Relaxed structures: Fm-3m NbN(100) on Fm-3m KCl(100)

2 cells of NbN(100) on 1 of KCl(100), with [010] along [011]; the film is strained by +0.2% and +0.2% in the plane and +0.2% along its normal. The learned potential PET-MAD placed the film on the substrate, for up to three pairs of terminations. DFT then relaxed up to 6 Å on each side of the interface, with the rest of the substrate held and the rest of the film rigid, and the same atoms of each slab alone.

The interface (6 Cl, 6 K, 12 N and 12 Nb atoms), relaxed in r2SCAN+rVV10:
36
Lattice="4.4126 0 0 0 4.4126 0 0 0 43.2" pbc="T T F"
Cl 4.41 0.002 6.754
K 2.205 2.208 6.779
K 0.007 0.005 9.872
Cl 2.209 2.209 9.872
Cl 0 0 12.996
K 2.206 2.206 12.996
K 0 0 16.116
Cl 2.206 2.206 16.116
Cl 0.013 0.017 19.216
K 2.22 2.223 19.245
K 0.035 0.008 22.288
Cl 2.226 2.256 22.382
N 2.123 0.21 25.158
N 4.359 2.457 25.157
Nb 2.166 2.398 25.409
Nb 4.31 0.273 25.518
N 0.035 0.128 27.541
Nb 2.231 0.329 27.45
Nb 4.251 2.347 27.451
N 2.038 2.545 27.5
N 2.042 0.133 29.66
Nb 4.241 0.337 29.708
Nb 2.247 2.333 29.692
N 0.035 2.536 29.66
Nb 2.126 0.242 31.855
N 4.332 0.242 31.855
N 2.126 2.448 31.855
Nb 4.332 2.448 31.855
N 2.13 0.245 34.017
N 4.336 2.451 34.017
Nb 4.338 0.246 34.203
Nb 2.131 2.452 34.203
Nb 2.134 0.245 36.125
Nb 4.34 2.451 36.125
N 4.342 0.245 36.4
N 2.135 2.452 36.4

The slab of Fm-3m KCl(100) alone (6 Cl and 6 K atoms), relaxed in r2SCAN+rVV10:
12
Lattice="4.4126 0 0 0 4.4126 0 0 0 28.8" pbc="T T F"
Cl 4.41 0.002 6.602
K 2.205 2.208 6.627
K 0.007 0.005 9.72
Cl 2.209 2.209 9.72
Cl 0 0 12.844
K 2.206 2.206 12.844
K 0 0 15.964
Cl 2.206 2.206 15.964
K 2.22 2.189 19.088
Cl 0.009 4.399 19.077
Cl 2.208 2.185 22.198
K 0.007 4.396 22.177

The strained slab of Fm-3m NbN(100) alone (12 N and 12 Nb atoms), relaxed in r2SCAN+rVV10:
24
Lattice="4.4126 0 0 0 4.4126 0 0 0 25.6" pbc="T T F"
N 2.062 0.304 7.119
N 4.274 2.492 7.119
Nb 4.269 0.267 7.466
Nb 2.071 2.533 7.469
Nb 2.094 0.192 9.429
Nb 4.211 2.584 9.427
N 4.294 0.375 9.547
N 2.014 2.4 9.546
N 2.164 0.189 11.663
N 4.161 2.609 11.664
Nb 4.387 0.421 11.769
Nb 1.941 2.38 11.761
Nb 2.039 0.29 13.89
N 4.245 0.29 13.89
N 2.039 2.496 13.89
Nb 4.245 2.496 13.89
N 2.043 0.293 16.053
N 4.25 2.499 16.053
Nb 4.251 0.294 16.238
Nb 2.045 2.5 16.238
Nb 2.047 0.293 18.161
Nb 4.254 2.499 18.161
N 4.255 0.293 18.435
N 2.049 2.5 18.435
